Relaxed structures: I41/amd Sn(110) on I4/mcm Zr2Si(101)

4 cells of Sn(110) on 2 of Zr2Si(101), with [001] along [010]; the film is strained by +3.9% and +2.6% in the plane and −2.0% along its normal. The learned potential PET-MAD placed the film on the substrate, for up to three pairs of terminations. DFT then relaxed up to 6 Å on each side of the interface, with the rest of the substrate held and the rest of the film rigid, and the same atoms of each slab alone.

The interface (Si12Sn24Zr24), relaxed in r2SCAN+rVV10:
60
Lattice="-4.076 5.2154 0 -6.6733 -5.2154 0 0 0 35.84" pbc="T T F"
Zr -6.278 -2.054 6.808
Zr -4.979 3.161 6.808
Si -6.252 -4.83 7.021
Si -4.953 0.385 7.021
Zr -7.627 1.077 7.506
Zr -2.252 1.077 7.506
Zr -8.881 -1.433 8.71
Zr -3.507 -1.433 8.71
Si -6.197 -0.635 9.128
Si -0.822 -0.635 9.128
Zr -6.093 -3.423 9.488
Zr -4.795 1.792 9.488
Zr -7.596 1.128 10.802
Zr -2.221 1.128 10.802
Si -7.501 -1.66 11.183
Si -2.127 -1.66 11.183
Zr -4.815 -0.885 11.569
Zr -3.517 4.331 11.569
Zr -6.105 -3.456 12.874
Zr -4.814 1.754 12.858
Si -7.494 2.537 13.229
Si -2.119 2.534 13.222
Zr -2.039 -0.262 13.643
Zr -7.417 -0.257 13.661
Zr -4.835 -0.94 14.914
Zr -3.535 4.278 14.885
Si -3.464 1.511 15.319
Si -4.753 -3.699 15.389
Zr -6.15 2.3 15.65
Zr -7.443 -2.9 15.652
Zr -2.087 -0.23 16.989
Zr -7.434 -0.225 17.127
Si -10.153 0.418 17.195
Si -4.76 0.462 17.21
Zr -3.415 2.927 17.762
Zr -4.724 -2.253 17.893
Sn -7.472 -2.991 18.715
Sn -6.108 2.407 18.726
Sn -9.069 0.196 19.64
Sn -3.359 0.245 19.634
Sn -6.173 -0.576 20.261
Sn -3.668 3.031 20.892
Sn -3.894 -2.615 21.28
Sn -1.046 0.708 21.515
Sn -7.829 -1.692 22.831
Sn -5.495 2.283 23.103
Sn -3.653 -0.218 23.193
Sn -9.43 0.821 23.292
Sn -4.61 -2.272 25.142
Sn -6.648 0.335 25.142
Sn -2.292 1.639 25.142
Sn -4.33 4.247 25.142
Sn -6.785 -2.934 27.228
Sn -2.429 -1.63 27.228
Sn -8.822 -0.326 27.228
Sn -4.467 0.978 27.228
Sn -5.634 -0.97 29.144
Sn -1.278 0.334 29.144
Sn -7.672 1.638 29.144
Sn -3.316 2.942 29.144

The strained slab of I41/amd Sn(110) alone (Sn24), relaxed in r2SCAN+rVV10:
24
Lattice="-4.076 5.2154 0 -6.6733 -5.2154 0 0 0 24" pbc="T T F"
Sn -8.326 -2.521 6.623
Sn -9.296 0.306 6.917
Sn -5.358 1.516 7.142
Sn -3.674 -0.461 8.57
Sn -6.82 -0.947 8.661
Sn -0.922 0.674 8.793
Sn -3.642 3.183 8.949
Sn -7.889 1.866 9.114
Sn -6.126 -3.91 11.242
Sn -8.333 -1.239 11.257
Sn -5.955 2.605 11.312
Sn -4.1 0.169 11.387
Sn -4.786 -2.073 13.245
Sn -6.824 0.535 13.245
Sn -2.468 1.839 13.245
Sn -4.506 4.446 13.245
Sn -6.961 -2.735 15.332
Sn -2.605 -1.431 15.332
Sn -8.999 -0.127 15.332
Sn -4.643 1.177 15.332
Sn -5.81 -0.77 17.247
Sn -1.454 0.534 17.247
Sn -7.848 1.837 17.247
Sn -3.492 3.141 17.247
